Relaxed structures: I4/mcm Zr2Ni(211) on Im-3m W(110)

1 cell of Zr2Ni(211) on 6 of W(110), with [1-1-1] along [1-13]; the film is strained by −0.2% and −1.6% in the plane and +1.1% along its normal. The learned potential PET-MAD placed the film on the substrate, for up to three pairs of terminations. DFT then relaxed up to 6 Å on each side of the interface, with the rest of the substrate held and the rest of the film rigid, and the same atoms of each slab alone.

The interface (10 Ni, 36 W and 20 Zr atoms), relaxed in r2SCAN+rVV10:
66
Lattice="0.9119 5.1584 0 -8.2069 0 0 0 0 38.4" pbc="T T F"
W -7.294 1.292 7.075
W -4.559 1.292 7.075
W -1.823 1.292 7.075
W -5.47 3.872 7.075
W -2.735 3.872 7.075
W 0.001 3.872 7.075
W -8.206 0.001 9.226
W -5.47 0.001 9.226
W -2.734 0.001 9.226
W -6.382 2.58 9.226
W -3.646 2.58 9.226
W -0.911 2.58 9.226
W -7.295 1.29 11.454
W -4.559 1.29 11.454
W -1.824 1.29 11.454
W -5.471 3.869 11.454
W -2.736 3.869 11.454
W 0 3.869 11.454
W -5.472 0 13.691
W -6.383 2.58 13.689
W -3.651 2.578 13.679
W -0.91 2.579 13.686
W -7.292 5.157 13.686
W -1.824 5.158 13.68
W -7.287 1.287 15.933
W -4.569 1.279 15.917
W -1.813 1.297 15.904
W -5.469 3.867 15.924
W -2.735 3.877 15.912
W 0.007 3.871 15.924
W -2.713 0.006 18.07
W -6.401 2.565 18.142
W -3.636 2.579 18.086
W 0.89 5.115 18.134
W -5.431 0.046 18.22
W -0.923 2.557 18.155
Ni -2.666 4.016 20.031
Zr -7.407 1.04 20.492
Zr -2.406 1.389 20.596
Zr -5.102 3.274 20.593
Zr -0.035 3.779 20.81
Ni -4.937 0.536 21.228
Ni -6.561 2.147 22.612
Zr -2.46 3.983 22.76
Zr -0.902 1.127 23.203
Zr -5.665 4.599 23.265
Zr -4.112 1.64 23.613
Ni 0.021 3.654 23.797
Ni -2.501 0.043 25.124
Zr -6.562 2.009 25.341
Zr -4.063 4.284 25.738
Zr -1.595 2.551 25.78
Zr -7.306 4.828 26.174
Ni -4.088 1.632 26.395
Ni -5.692 3.217 27.668
Zr -2.488 0.008 27.917
Zr 0.027 2.261 28.3
Zr -5.7 0.567 28.38
Zr -3.213 2.825 28.77
Ni -7.303 4.771 28.969
Ni -1.579 1.118 30.311
Zr -5.71 3.157 30.417
Zr -4.119 0.292 30.818
Zr -0.694 3.663 30.825
Zr -7.372 0.847 31.16
Ni -3.168 2.797 31.331

The strained slab of I4/mcm Zr2Ni(211) alone (10 Ni and 20 Zr atoms), relaxed in r2SCAN+rVV10:
30
Lattice="0.9119 5.1584 0 -8.2069 0 0 0 0 25.6" pbc="T T F"
Ni -2.493 4.057 7.208
Zr -7.391 0.77 7.43
Zr -4.926 3.131 7.741
Zr -2.415 1.385 7.76
Ni -4.974 0.568 8.235
Zr 0.099 3.662 8.208
Ni -6.533 2.065 9.599
Zr -2.44 4.051 9.77
Zr -0.84 1.118 10.205
Zr -5.646 4.576 10.279
Zr -4.051 1.708 10.646
Ni 0.055 3.629 10.921
Ni -2.477 0.064 12.172
Zr -6.538 2.021 12.39
Zr -1.571 2.563 12.83
Zr -4.038 4.295 12.787
Zr -7.281 4.839 13.224
Ni -4.064 1.643 13.445
Ni -5.667 3.228 14.718
Zr -2.463 0.019 14.967
Zr 0.052 2.272 15.349
Zr -5.675 0.578 15.43
Zr -3.188 2.837 15.819
Ni -7.279 4.783 16.019
Ni -1.554 1.129 17.36
Zr -5.685 3.168 17.466
Zr -4.094 0.303 17.868
Zr -0.669 3.674 17.875
Zr -7.347 0.859 18.209
Ni -3.143 2.808 18.38

The interface (10 Ni, 36 W and 20 Zr atoms), relaxed in r2SCAN+rVV10:
66
Lattice="0.9119 5.1584 0 -8.2069 0 0 0 0 38.4" pbc="T T F"
W -7.294 1.292 6.622
W -4.559 1.292 6.622
W -1.823 1.292 6.622
W -5.47 3.872 6.622
W -2.735 3.872 6.622
W 0.001 3.872 6.622
W -8.206 0.001 8.773
W -5.47 0.001 8.773
W -2.734 0.001 8.773
W -6.382 2.58 8.773
W -3.646 2.58 8.773
W -0.911 2.58 8.773
W -7.295 1.29 11.001
W -4.559 1.29 11.001
W -1.824 1.29 11.001
W -5.471 3.869 11.001
W -2.736 3.869 11.001
W 0 3.869 11.001
W -5.474 0 13.236
W -2.74 0 13.233
W 0 0.002 13.226
W -6.384 2.579 13.238
W -3.652 2.579 13.232
W -0.914 2.579 13.227
W -1.831 1.282 15.447
W -7.286 1.3 15.464
W -4.57 1.297 15.482
W -5.48 3.864 15.466
W -2.745 3.868 15.466
W -0.001 3.86 15.458
W -0.907 2.605 17.62
W 0.904 5.115 17.637
W -5.455 0.021 17.673
W -2.721 0.042 17.67
W -3.658 2.596 17.689
W -6.418 2.534 17.787
Ni -0.102 3.653 19.855
Zr -2.695 3.949 20
Zr -1.281 1.156 20.052
Zr -5.839 4.506 20.082
Zr -4.505 1.577 20.306
Ni -2.98 0.256 22.076
Zr -7.037 2.179 22.073
Zr -4.532 4.38 22.639
Zr -1.982 2.649 22.658
Zr 0.492 4.964 22.905
Ni -4.588 1.781 23.205
Ni -6.168 3.372 24.489
Zr -2.922 0.17 24.729
Zr -6.144 0.726 25.148
Zr -0.405 2.458 25.106
Zr -3.648 3.002 25.542
Ni 0.481 4.965 25.763
Ni -2.037 1.384 27.019
Zr -6.108 3.334 27.302
Zr -4.527 0.429 27.671
Zr -1.124 3.888 27.716
Zr -7.721 1 28.118
Ni -3.648 2.943 28.38
Zr -2.027 1.326 29.725
Ni -5.23 4.479 29.723
Zr -5.274 1.865 30.205
Zr 0.379 3.633 30.247
Zr -2.778 4.128 30.578
Ni -7.7 0.949 30.767
Ni -1.172 2.35 31.81

The strained slab of I4/mcm Zr2Ni(211) alone (10 Ni and 20 Zr atoms), relaxed in r2SCAN+rVV10:
30
Lattice="0.9119 5.1584 0 -8.2069 0 0 0 0 25.6" pbc="T T F"
Zr -2.842 4.07 6.786
Zr -1.245 1.336 7.116
Zr -6.221 4.514 7.185
Zr -4.485 1.779 7.566
Ni -0.487 3.892 7.617
Ni -2.927 0.236 8.923
Zr -7.026 2.135 9.149
Zr -4.536 4.388 9.526
Zr -2.036 2.729 9.619
Zr 0.468 4.979 9.987
Ni -4.542 1.751 10.251
Ni -6.153 3.341 11.524
Zr -2.944 0.13 11.7
Zr -0.42 2.418 12.119
Zr -6.159 0.686 12.162
Zr -3.663 2.962 12.555
Ni 0.466 4.925 12.776
Ni -2.052 1.344 14.033
Zr -6.123 3.294 14.315
Zr -4.542 0.389 14.685
Zr -1.138 3.848 14.729
Zr -7.735 0.961 15.131
Ni -3.663 2.903 15.394
Zr -2.042 1.286 16.738
Ni -5.245 4.44 16.736
Zr -5.288 1.825 17.218
Zr 0.364 3.593 17.261
Zr -2.793 4.088 17.591
Ni -7.715 0.909 17.78
Ni -1.187 2.311 18.824

The interface (10 Ni, 36 W and 20 Zr atoms), relaxed in r2SCAN+rVV10:
66
Lattice="0.9119 5.1584 0 -8.2069 0 0 0 0 38.4" pbc="T T F"
W -7.294 1.292 6.982
W -4.559 1.292 6.982
W -1.823 1.292 6.982
W -5.47 3.872 6.982
W -2.735 3.872 6.982
W 0.001 3.872 6.982
W -8.206 0.001 9.133
W -5.47 0.001 9.133
W -2.734 0.001 9.133
W -6.382 2.58 9.133
W -3.646 2.58 9.133
W -0.911 2.58 9.133
W -7.295 1.29 11.361
W -4.559 1.29 11.361
W -1.824 1.29 11.361
W -5.471 3.869 11.361
W -2.736 3.869 11.361
W 0 3.869 11.361
W -5.465 0 13.587
W -2.732 0 13.599
W -6.386 2.58 13.591
W -3.644 2.583 13.6
W -0.917 2.58 13.59
W 0.908 5.156 13.591
W -7.306 1.278 15.796
W -4.536 1.298 15.821
W -1.83 1.28 15.841
W -5.47 3.872 15.822
W -2.722 3.873 15.842
W -0.016 3.876 15.841
W -5.445 0.025 17.97
W -6.438 2.508 17.98
W -3.641 2.575 18.05
W 0.911 5.154 18.019
W -0.92 2.567 18.056
W -2.694 0.061 18.194
Ni -5.49 3.864 19.647
Ni 0.061 3.991 20.069
Zr -4.752 1.078 20.515
Zr -2.454 3.313 20.626
Zr -7.956 1.335 20.665
Ni -2.299 0.549 21.354
Zr -5.599 3.804 21.87
Ni -3.881 2.107 22.825
Zr 0.013 3.979 23.006
Zr -6.495 1.212 23.516
Zr -2.991 4.618 23.51
Zr -1.473 1.659 23.827
Ni -5.515 3.673 24.292
Ni -8.036 0.08 25.419
Zr -3.91 2.042 25.64
Zr -1.411 4.316 26.037
Zr -7.15 2.584 26.079
Zr -4.654 4.853 26.499
Ni -1.421 1.659 26.687
Ni -3.024 3.233 27.947
Zr -8.046 0.019 28.226
Zr -5.516 2.277 28.588
Zr -2.992 0.6 28.704
Zr -0.565 2.871 29.077
Ni -4.608 4.747 29.255
Ni -7.052 1.053 30.552
Zr -3.087 3.163 30.65
Zr -1.279 0.474 31.067
Zr -6.349 3.547 31.114
Zr -4.675 0.862 31.433

The strained slab of I4/mcm Zr2Ni(211) alone (10 Ni and 20 Zr atoms), relaxed in r2SCAN+rVV10:
30
Lattice="0.9119 5.1584 0 -8.2069 0 0 0 0 25.6" pbc="T T F"
Ni -4.371 3.458 6.815
Zr -4.665 0.84 7.914
Ni 0.133 4.043 7.863
Zr 0.228 1.374 8.331
Zr -2.314 3.146 8.284
Ni -2.319 0.571 8.875
Zr -5.572 3.699 8.871
Ni -3.925 2.079 10.218
Zr 0.153 4.043 10.454
Zr -6.423 1.153 10.845
Zr -3.016 4.587 10.913
Zr -1.449 1.712 11.268
Ni -5.51 3.652 11.569
Ni -8.029 0.081 12.803
Zr -3.903 2.043 13.025
Zr -1.404 4.317 13.422
Zr -7.143 2.585 13.464
Zr -4.647 4.854 13.884
Ni -1.414 1.66 14.072
Ni -3.017 3.234 15.332
Zr -8.039 0.021 15.611
Zr -5.509 2.278 15.973
Zr -2.985 0.601 16.089
Zr -0.558 2.872 16.462
Ni -4.601 4.748 16.64
Ni -7.045 1.054 17.937
Zr -3.08 3.164 18.035
Zr -1.272 0.475 18.451
Zr -6.342 3.549 18.499
Zr -4.668 0.863 18.818
